Relaxed structures: P63/mmc GaSe(0001) on Fm-3m Rb2S(111)

9 cells of GaSe(0001) on 4 of Rb2S(111), with [2-1-10] along [10-1]; the film is strained by −3.2% and −3.2% in the plane and +1.8% along its normal. The learned potential PET-MAD placed the film on the substrate, for up to three pairs of terminations. DFT then relaxed up to 6 Å on each side of the interface, with the rest of the substrate held and the rest of the film rigid, and the same atoms of each slab alone.

The interface (54 Ga, 40 Rb, 20 S and 54 Se atoms), relaxed in r2SCAN+rVV10:
168
Lattice="10.9133 0 0 -5.4566 9.4512 0 0 0 60.48" pbc="T T F"
Rb 2.728 1.582 7.911
Rb 8.185 1.582 7.911
Rb 0 6.307 7.911
Rb 5.457 6.307 7.911
S 0.002 3.163 9.076
S 5.458 3.163 9.076
S -2.727 7.889 9.076
S 2.73 7.889 9.076
Rb 0.002 0.004 10.234
Rb 5.458 0.004 10.234
Rb -2.727 4.73 10.234
Rb 2.73 4.73 10.234
Rb 0 3.15 12.456
Rb 5.457 3.15 12.456
Rb -2.728 7.876 12.456
Rb 2.728 7.876 12.456
S 0 0 13.57
S 5.457 0 13.57
S -2.728 4.726 13.57
S 2.728 4.726 13.57
Rb 2.728 1.575 14.684
Rb 8.185 1.575 14.684
Rb 0 6.301 14.684
Rb 5.457 6.301 14.684
Rb 0 0 16.912
Rb 5.457 0 16.912
Rb -2.728 4.726 16.912
Rb 2.728 4.726 16.912
S 2.728 1.575 18.026
S 8.185 1.575 18.026
S 0 6.301 18.026
S 5.457 6.301 18.026
Rb 0 3.15 19.139
Rb 5.457 3.15 19.139
Rb -2.728 7.876 19.139
Rb 2.728 7.876 19.139
Rb 2.728 1.575 21.367
Rb 8.185 1.575 21.367
Rb 0 6.301 21.367
Rb 5.457 6.301 21.367
S 0 3.15 22.481
S 5.457 3.15 22.481
S -2.728 7.876 22.481
S 2.728 7.876 22.481
Rb 5.462 0.003 23.607
Rb 10.908 0.003 23.608
Rb 2.728 4.725 23.619
Rb 8.185 4.72 23.607
Rb -0.003 3.144 25.845
Rb 5.46 3.148 25.841
Rb -2.73 7.876 25.818
Rb 2.731 7.879 25.843
S 5.462 0.003 26.949
S 10.909 0.001 26.956
S 2.73 4.723 26.965
S 8.184 4.718 26.95
Rb -0.024 6.314 28.036
Rb 2.732 1.544 28.053
Rb 8.181 1.576 28.142
Rb 5.484 6.311 28.055
Se -2.796 5.822 31.34
Se -4.605 8.953 31.339
Se -0.984 8.953 31.339
Se -0.973 2.658 31.367
Se 2.661 2.662 31.4
Se 6.295 2.659 31.362
Se 0.844 5.806 31.405
Se 4.477 5.805 31.4
Se 2.662 8.957 31.365
Ga 0.836 1.587 32.585
Ga 4.488 1.588 32.584
Ga 8.117 1.609 32.582
Ga -1 4.761 32.586
Ga 2.662 4.758 32.608
Ga 6.32 4.761 32.584
Ga -2.795 7.911 32.593
Ga 0.83 7.926 32.586
Ga 4.494 7.925 32.585
Ga 0.839 1.606 35.011
Ga 4.484 1.606 35.01
Ga 8.118 1.609 35.011
Ga -0.98 4.756 35.012
Ga 2.661 4.759 35.022
Ga 6.303 4.756 35.01
Ga -2.795 7.909 35.01
Ga 0.842 7.913 35.011
Ga 4.481 7.913 35.01
Se -0.977 2.658 36.222
Se 2.661 2.658 36.222
Se 6.299 2.658 36.222
Se -2.796 5.809 36.222
Se 0.842 5.809 36.222
Se 4.48 5.809 36.222
Se -4.614 8.959 36.222
Se -0.977 8.959 36.222
Se 2.661 8.959 36.222
Se 0.844 1.607 39.519
Se 4.482 1.607 39.519
Se 8.12 1.607 39.519
Se -0.975 4.758 39.519
Se 2.663 4.758 39.519
Se 6.301 4.758 39.519
Se -2.794 7.908 39.519
Se 0.844 7.908 39.519
Se 4.482 7.908 39.519
Ga -0.975 2.657 40.735
Ga 2.663 2.657 40.735
Ga 6.301 2.657 40.735
Ga -2.794 5.808 40.735
Ga 0.844 5.808 40.735
Ga 4.482 5.808 40.735
Ga -4.613 8.958 40.735
Ga -0.975 8.958 40.735
Ga 2.663 8.958 40.735
Ga -0.977 2.66 43.168
Ga 2.661 2.66 43.168
Ga 6.299 2.66 43.168
Ga -2.796 5.81 43.168
Ga 0.842 5.81 43.168
Ga 4.48 5.81 43.168
Ga -4.615 8.961 43.168
Ga -0.977 8.961 43.168
Ga 2.661 8.961 43.168
Se 0.841 1.61 44.384
Se 4.479 1.61 44.384
Se 8.117 1.61 44.384
Se -0.978 4.76 44.384
Se 2.66 4.76 44.384
Se 6.298 4.76 44.384
Se -2.796 7.911 44.384
Se 0.841 7.911 44.384
Se 4.479 7.911 44.384
Se -0.976 2.656 47.676
Se 2.662 2.656 47.676
Se 6.3 2.656 47.676
Se -2.795 5.807 47.676
Se 0.843 5.807 47.676
Se 4.481 5.807 47.676
Se -4.614 8.957 47.676
Se -0.976 8.957 47.676
Se 2.662 8.957 47.676
Ga 0.844 1.606 48.888
Ga 4.482 1.606 48.888
Ga 8.12 1.606 48.888
Ga -0.975 4.757 48.888
Ga 2.663 4.757 48.888
Ga 6.301 4.757 48.888
Ga -2.793 7.907 48.888
Ga 0.844 7.907 48.888
Ga 4.482 7.907 48.888
Ga 0.84 1.608 51.322
Ga 4.478 1.608 51.322
Ga 8.116 1.608 51.322
Ga -0.979 4.758 51.322
Ga 2.659 4.758 51.322
Ga 6.297 4.758 51.322
Ga -2.798 7.908 51.322
Ga 0.84 7.908 51.322
Ga 4.478 7.908 51.322
Se -0.978 2.659 52.536
Se 2.66 2.659 52.536
Se 6.298 2.659 52.536
Se -2.796 5.809 52.536
Se 0.841 5.809 52.536
Se 4.479 5.809 52.536
Se -4.615 8.959 52.536
Se -0.978 8.959 52.536
Se 2.66 8.959 52.536

The strained slab of P63/mmc GaSe(0001) alone (54 Ga and 54 Se atoms), relaxed in r2SCAN+rVV10:
108
Lattice="10.9133 0 0 -5.4566 9.4512 0 0 0 34.56" pbc="T T F"
Se -0.979 2.659 6.693
Se 2.659 2.659 6.694
Se 6.297 2.659 6.693
Se -2.797 5.81 6.692
Se 0.842 5.808 6.693
Se 4.479 5.81 6.693
Se -4.615 8.959 6.694
Se -0.978 8.959 6.693
Se 2.66 8.958 6.692
Ga 0.839 1.608 7.908
Ga 4.477 1.608 7.908
Ga 8.115 1.608 7.908
Ga -0.98 4.758 7.908
Ga 2.66 4.758 7.908
Ga 6.297 4.759 7.908
Ga -2.797 7.909 7.908
Ga 0.84 7.907 7.908
Ga 4.477 7.908 7.908
Ga 0.843 1.607 10.341
Ga 4.481 1.607 10.34
Ga 8.118 1.607 10.34
Ga -0.976 4.758 10.34
Ga 2.662 4.758 10.34
Ga 6.3 4.758 10.34
Ga -2.794 7.908 10.341
Ga 0.843 7.908 10.34
Ga 4.481 7.908 10.341
Se -0.977 2.658 11.553
Se 2.661 2.658 11.553
Se 6.299 2.658 11.553
Se -2.795 5.808 11.553
Se 0.842 5.808 11.553
Se 4.48 5.808 11.553
Se -4.614 8.959 11.553
Se -0.977 8.959 11.553
Se 2.661 8.959 11.553
Se 0.844 1.607 14.851
Se 4.482 1.607 14.851
Se 8.12 1.607 14.851
Se -0.975 4.757 14.851
Se 2.663 4.757 14.851
Se 6.301 4.757 14.851
Se -2.793 7.908 14.851
Se 0.844 7.908 14.851
Se 4.482 7.908 14.851
Ga -0.975 2.657 16.067
Ga 2.663 2.657 16.067
Ga 6.301 2.657 16.067
Ga -2.794 5.807 16.067
Ga 0.844 5.807 16.067
Ga 4.482 5.807 16.067
Ga -4.612 8.958 16.067
Ga -0.975 8.958 16.067
Ga 2.663 8.958 16.067
Ga -0.977 2.66 18.5
Ga 2.661 2.66 18.5
Ga 6.299 2.66 18.5
Ga -2.796 5.81 18.5
Ga 0.842 5.81 18.5
Ga 4.48 5.81 18.5
Ga -4.615 8.96 18.5
Ga -0.977 8.96 18.5
Ga 2.661 8.96 18.5
Se 0.842 1.609 19.716
Se 4.479 1.609 19.716
Se 8.117 1.609 19.716
Se -0.977 4.76 19.716
Se 2.66 4.76 19.716
Se 6.298 4.76 19.716
Se -2.796 7.91 19.716
Se 0.841 7.91 19.716
Se 4.479 7.91 19.716
Se -0.976 2.656 23.008
Se 2.662 2.656 23.008
Se 6.3 2.656 23.008
Se -2.795 5.806 23.008
Se 0.843 5.806 23.008
Se 4.481 5.806 23.008
Se -4.614 8.957 23.008
Se -0.976 8.957 23.008
Se 2.662 8.957 23.008
Ga 0.844 1.606 24.22
Ga 4.482 1.606 24.22
Ga 8.12 1.606 24.22
Ga -0.975 4.756 24.22
Ga 2.663 4.756 24.22
Ga 6.301 4.756 24.22
Ga -2.793 7.907 24.22
Ga 0.844 7.907 24.22
Ga 4.482 7.907 24.22
Ga 0.84 1.607 26.654
Ga 4.478 1.607 26.654
Ga 8.116 1.607 26.654
Ga -0.979 4.758 26.654
Ga 2.659 4.758 26.654
Ga 6.297 4.758 26.654
Ga -2.797 7.908 26.654
Ga 0.84 7.908 26.654
Ga 4.478 7.908 26.654
Se -0.978 2.658 27.868
Se 2.66 2.658 27.868
Se 6.298 2.658 27.868
Se -2.796 5.809 27.868
Se 0.841 5.809 27.868
Se 4.479 5.809 27.868
Se -4.615 8.959 27.868
Se -0.978 8.959 27.868
Se 2.66 8.959 27.868
